Relaxed structures: Ama2 Sr2SnS4(010) on P-3m1 HfSe2(0001)

2 cells of Sr2SnS4(010) on 12 of HfSe2(0001), with [001] along [11-20]; the film is strained by +3.2% and −2.4% in the plane and +0.2% along its normal. The learned potential PET-MAD placed the film on the substrate, for up to three pairs of terminations. DFT then relaxed up to 6 Å on each side of the interface, with the rest of the substrate held and the rest of the film rigid, and the same atoms of each slab alone.

The interface (48 Hf, 64 S, 96 Se, 16 Sn and 32 Sr atoms), relaxed in r2SCAN+rVV10:
256
Lattice="-7.5095 0 0 0 -19.5104 0 0 0 57.6" pbc="T T F"
Se -5.635 -18.428 6.786
Se -1.88 -18.428 6.786
Se -3.757 -15.176 6.786
Se -0.003 -15.176 6.786
Se -5.635 -11.924 6.786
Se -1.88 -11.924 6.786
Se -3.757 -8.672 6.786
Se -0.003 -8.672 6.786
Se -5.635 -5.421 6.786
Se -1.88 -5.421 6.786
Se -3.757 -2.169 6.786
Se -0.003 -2.169 6.786
Hf -5.636 -16.265 8.34
Hf -1.881 -16.265 8.34
Hf -3.759 -13.013 8.34
Hf -0.004 -13.013 8.34
Hf -5.636 -9.761 8.34
Hf -1.881 -9.761 8.34
Hf -3.759 -6.51 8.34
Hf -0.004 -6.51 8.34
Hf -5.636 -3.258 8.34
Hf -1.881 -3.258 8.34
Hf -3.759 -0.006 8.34
Hf -0.004 -0.006 8.34
Se -3.756 -17.34 9.891
Se -0.002 -17.34 9.891
Se -5.634 -14.089 9.891
Se -1.879 -14.089 9.891
Se -3.756 -10.837 9.891
Se -0.002 -10.837 9.891
Se -5.634 -7.585 9.891
Se -1.879 -7.585 9.891
Se -3.756 -4.333 9.891
Se -0.002 -4.333 9.891
Se -5.634 -1.082 9.891
Se -1.879 -1.082 9.891
Se -5.632 -18.426 12.997
Se -1.877 -18.426 12.997
Se -3.755 -15.175 12.997
Se 0 -15.175 12.997
Se -5.632 -11.923 12.997
Se -1.877 -11.923 12.997
Se -3.755 -8.671 12.997
Se 0 -8.671 12.997
Se -5.632 -5.42 12.997
Se -1.877 -5.42 12.997
Se -3.755 -2.168 12.997
Se 0 -2.168 12.997
Hf -5.632 -16.259 14.552
Hf -1.877 -16.259 14.552
Hf -3.755 -13.007 14.552
Hf 0 -13.007 14.552
Hf -5.632 -9.755 14.552
Hf -1.877 -9.755 14.552
Hf -3.755 -6.503 14.552
Hf 0 -6.503 14.552
Hf -5.632 -3.252 14.552
Hf -1.877 -3.252 14.552
Hf -3.755 0 14.552
Hf 0 0 14.552
Se -3.755 -17.343 16.107
Se 0 -17.343 16.107
Se -5.632 -14.091 16.107
Se -1.877 -14.091 16.107
Se -3.755 -10.839 16.107
Se 0 -10.839 16.107
Se -5.632 -7.587 16.107
Se -1.877 -7.587 16.107
Se -3.755 -4.336 16.107
Se 0 -4.336 16.107
Se -5.632 -1.084 16.107
Se -1.877 -1.084 16.107
Se -5.632 -18.426 19.187
Se -1.877 -18.426 19.187
Se -3.755 -15.175 19.187
Se 0 -15.175 19.187
Se -5.632 -11.923 19.187
Se -1.877 -11.923 19.187
Se -3.755 -8.671 19.187
Se 0 -8.671 19.187
Se -5.632 -5.42 19.187
Se -1.877 -5.42 19.187
Se -3.755 -2.168 19.187
Se 0 -2.168 19.187
Hf -5.632 -16.259 20.742
Hf -1.877 -16.259 20.742
Hf -3.755 -13.007 20.742
Hf 0 -13.007 20.742
Hf -5.632 -9.755 20.742
Hf -1.877 -9.755 20.742
Hf -3.755 -6.503 20.742
Hf 0 -6.503 20.742
Hf -5.632 -3.252 20.742
Hf -1.877 -3.252 20.742
Hf -3.755 0 20.742
Hf 0 0 20.742
Se -3.755 -17.343 22.297
Se 0 -17.343 22.297
Se -5.632 -14.091 22.297
Se -1.877 -14.091 22.297
Se -3.755 -10.839 22.297
Se 0 -10.839 22.297
Se -5.632 -7.587 22.297
Se -1.877 -7.587 22.297
Se -3.755 -4.336 22.297
Se 0 -4.336 22.297
Se -5.632 -1.084 22.297
Se -1.877 -1.084 22.297
Se -1.847 -18.399 25.346
Se -5.624 -18.417 25.358
Se -7.502 -15.153 25.371
Se -3.746 -15.174 25.374
Se -5.649 -11.941 25.36
Se -1.885 -11.925 25.394
Se -3.757 -8.643 25.382
Se -0.041 -8.637 25.374
Se -5.649 -5.412 25.43
Se -1.881 -5.413 25.416
Se -7.48 -2.188 25.418
Se -3.76 -2.201 25.394
Hf -7.506 -19.501 26.915
Hf -5.641 -16.236 26.917
Hf -1.846 -16.229 26.923
Hf -3.771 -13.026 26.942
Hf -5.665 -9.766 26.867
Hf -1.888 -9.764 26.921
Hf -3.716 -0.004 26.865
Hf -0.001 -12.995 26.979
Hf -3.759 -6.476 26.965
Hf -0.019 -6.481 26.977
Hf -5.616 -3.259 27.01
Hf -1.872 -3.231 26.989
Se -3.728 -17.329 28.441
Se -7.494 -17.329 28.5
Se -5.63 -14.093 28.504
Se -1.888 -14.084 28.515
Se -3.792 -10.839 28.457
Se -0.011 -10.817 28.5
Se -5.66 -7.612 28.474
Se -1.9 -7.599 28.55
Se -3.746 -4.332 28.549
Se -5.606 -1.042 28.517
Se -1.869 -1.04 28.461
Se -0.002 -4.328 28.559
Sr -4.157 -8.919 31.132
Sr -4.354 -18.794 31.204
S -5.254 -16.045 31.4
S -2.443 -11.284 31.444
S -5.138 -6.207 31.442
S -2.609 -1.629 31.53
Sr -0.324 -16.046 32.811
Sr -0.248 -6.273 32.8
S -6.515 -9.464 32.945
S -6.667 -19.214 32.979
S -6.735 -13.208 33.043
Sn -0.648 -11.277 33.007
S -6.782 -3.427 33.033
Sn -0.755 -1.54 33.043
S -2.645 -17.925 33.386
S -2.557 -8.153 33.42
Sn -4.109 -16.026 33.521
Sn -4.044 -6.273 33.578
S -2.61 -14.216 33.752
S -2.56 -4.459 33.824
Sr -4.279 -11.728 33.924
Sr -4.322 -2.044 34.004
S -5.843 -16.134 35.223
S -1.668 -11.162 35.21
S -5.82 -6.365 35.235
S -1.719 -1.406 35.262
Sr -0.076 -18.603 35.888
Sr -0.299 -13.689 35.926
Sr -0.053 -8.844 35.868
Sr -0.316 -3.932 35.948
S -5.891 -11.33 36.528
S -5.891 -1.575 36.528
S -1.61 -16.21 36.625
S -1.61 -6.455 36.625
Sr -4.246 -16.21 37.847
Sr -4.246 -6.455 37.847
Sn -4.193 -11.335 38.222
Sn -4.193 -1.58 38.222
S -2.762 -19.167 38.251
S -2.759 -13.255 38.251
S -2.762 -9.412 38.251
S -2.759 -3.5 38.251
S -6.517 -18.135 38.723
S -6.517 -14.289 38.724
S -6.517 -8.38 38.723
S -6.517 -4.533 38.724
Sn -0.436 -16.212 38.754
Sn -0.436 -6.457 38.754
Sr -0.495 -11.329 39.129
Sr -0.495 -1.574 39.129
S -5.367 -11.334 40.35
S -5.367 -1.578 40.35
S -2.132 -16.211 40.451
S -2.132 -6.455 40.451
Sr -3.925 -18.649 41.075
Sr -3.923 -13.772 41.075
Sr -3.925 -8.894 41.075
Sr -3.923 -4.016 41.075
S -2.137 -11.33 41.701
S -2.137 -1.575 41.701
S -5.365 -16.21 41.798
S -5.365 -6.455 41.798
Sr -0.491 -16.21 43.02
Sr -0.491 -6.455 43.02
S -6.516 -19.167 43.424
S -6.514 -13.255 43.424
Sn -0.438 -11.335 43.395
S -6.516 -9.412 43.424
S -6.514 -3.5 43.424
Sn -0.438 -1.58 43.395
S -2.762 -18.135 43.896
Sn -4.191 -16.212 43.927
S -2.762 -14.289 43.897
S -2.762 -8.38 43.896
Sn -4.191 -6.457 43.927
S -2.762 -4.533 43.897
Sr -4.25 -11.329 44.302
Sr -4.25 -1.574 44.302
S -1.612 -11.334 45.523
S -1.612 -1.578 45.523
S -5.887 -16.211 45.623
S -5.887 -6.455 45.623
Sr -0.344 -18.548 46.193
Sr -0.344 -8.793 46.193
Sr -0.078 -13.738 46.25
Sr -0.078 -3.982 46.25
S -1.725 -16.03 46.911
S -5.844 -11.241 46.913
S -1.725 -6.274 46.911
S -5.844 -1.486 46.913
Sr -4.321 -16.686 48.169
Sr -4.321 -6.931 48.169
S -2.613 -19.098 48.36
S -2.613 -9.343 48.36
Sn -4.112 -11.135 48.616
Sn -4.112 -1.38 48.616
S -2.627 -13.024 48.673
S -2.627 -3.269 48.673
S -6.796 -18.08 49.056
Sn -0.744 -16.171 49.132
S -6.6 -14.369 49.145
S -6.796 -8.325 49.056
Sn -0.744 -6.415 49.132
S -6.6 -4.614 49.145
Sr -0.286 -11.159 49.268
Sr -0.286 -1.404 49.268
S -2.541 -16.181 50.692
S -2.541 -6.426 50.692
Sr -4.261 -13.87 50.833
S -5.229 -11.173 50.758
Sr -4.261 -4.115 50.833
S -5.229 -1.418 50.758

The strained slab of Ama2 Sr2SnS4(010) alone (64 S, 16 Sn and 32 Sr atoms), relaxed in r2SCAN+rVV10:
112
Lattice="-7.5095 0 0 0 -19.5104 0 0 0 33.6" pbc="T T F"
Sr -4.317 -18.741 7.005
Sr -4.315 -8.985 7.007
S -5.263 -16.041 7.108
S -5.26 -6.285 7.109
S -2.575 -11.285 7.167
S -2.576 -1.53 7.167
Sr -0.326 -16.026 8.581
Sr -0.324 -6.27 8.581
S -6.649 -19.231 8.721
Sn -0.787 -11.285 8.743
S -6.647 -9.477 8.721
Sn -0.788 -1.53 8.743
S -6.835 -13.192 8.804
S -6.835 -3.436 8.805
S -2.661 -17.895 9.17
Sn -4.146 -16.006 9.247
S -2.658 -8.139 9.171
Sn -4.145 -6.251 9.249
S -2.648 -14.206 9.504
S -2.648 -4.45 9.506
Sr -4.36 -11.784 9.69
Sr -4.36 -2.028 9.691
S -5.88 -16.115 10.951
S -1.766 -11.148 10.958
S -5.88 -6.36 10.952
S -1.767 -1.391 10.958
Sr -0.116 -18.603 11.618
Sr -0.117 -8.848 11.618
Sr -0.377 -13.667 11.681
Sr -0.378 -3.911 11.681
S -5.935 -11.322 12.255
S -5.935 -1.567 12.255
S -1.654 -16.202 12.352
S -1.654 -6.447 12.352
Sr -4.289 -16.202 13.575
Sr -4.289 -6.447 13.575
Sn -4.236 -11.327 13.949
Sn -4.236 -1.571 13.949
S -2.805 -19.159 13.978
S -2.802 -13.247 13.978
S -2.805 -9.404 13.978
S -2.802 -3.492 13.978
S -6.56 -18.127 14.45
Sn -0.48 -16.204 14.481
S -6.56 -14.28 14.451
S -6.56 -8.372 14.45
Sn -0.48 -6.449 14.481
S -6.56 -4.525 14.451
Sr -0.538 -11.321 14.856
Sr -0.538 -1.566 14.856
S -5.41 -11.325 16.078
S -5.41 -1.57 16.078
S -2.175 -16.203 16.178
S -2.175 -6.447 16.178
Sr -3.969 -18.641 16.802
Sr -3.966 -13.764 16.802
Sr -3.969 -8.886 16.802
Sr -3.966 -4.008 16.802
S -2.18 -11.322 17.428
S -2.18 -1.567 17.428
S -5.409 -16.202 17.525
S -5.409 -6.447 17.525
Sr -0.534 -16.202 18.747
Sr -0.534 -6.447 18.747
Sn -0.482 -11.327 19.122
Sn -0.482 -1.571 19.122
S -6.56 -19.159 19.151
S -6.557 -13.247 19.151
S -6.56 -9.404 19.151
S -6.557 -3.492 19.151
S -2.805 -18.127 19.623
S -2.805 -14.28 19.624
S -2.805 -8.372 19.623
S -2.805 -4.525 19.624
Sn -4.235 -16.204 19.654
Sn -4.235 -6.449 19.654
Sr -4.293 -11.321 20.029
Sr -4.293 -1.566 20.029
S -1.655 -11.325 21.25
S -1.655 -1.57 21.25
S -5.93 -16.203 21.351
S -5.93 -6.447 21.351
Sr -0.387 -18.54 21.921
Sr -0.387 -8.785 21.921
Sr -0.121 -13.729 21.977
Sr -0.121 -3.974 21.977
S -1.769 -16.022 22.639
S -5.888 -11.233 22.64
S -1.769 -6.266 22.639
S -5.888 -1.478 22.64
Sr -4.364 -16.678 23.896
Sr -4.364 -6.923 23.896
S -2.656 -19.09 24.087
S -2.656 -9.335 24.087
Sn -4.156 -11.127 24.343
Sn -4.156 -1.372 24.343
S -2.67 -13.016 24.4
S -2.67 -3.261 24.4
S -6.839 -18.072 24.783
S -6.839 -8.317 24.783
Sn -0.787 -16.162 24.859
S -6.643 -14.361 24.873
Sn -0.787 -6.407 24.859
S -6.643 -4.606 24.873
Sr -0.329 -11.151 24.995
Sr -0.329 -1.396 24.995
S -2.584 -16.173 26.42
S -2.584 -6.417 26.42
S -5.272 -11.165 26.485
S -5.272 -1.41 26.485
Sr -4.304 -13.862 26.56
Sr -4.304 -4.107 26.56
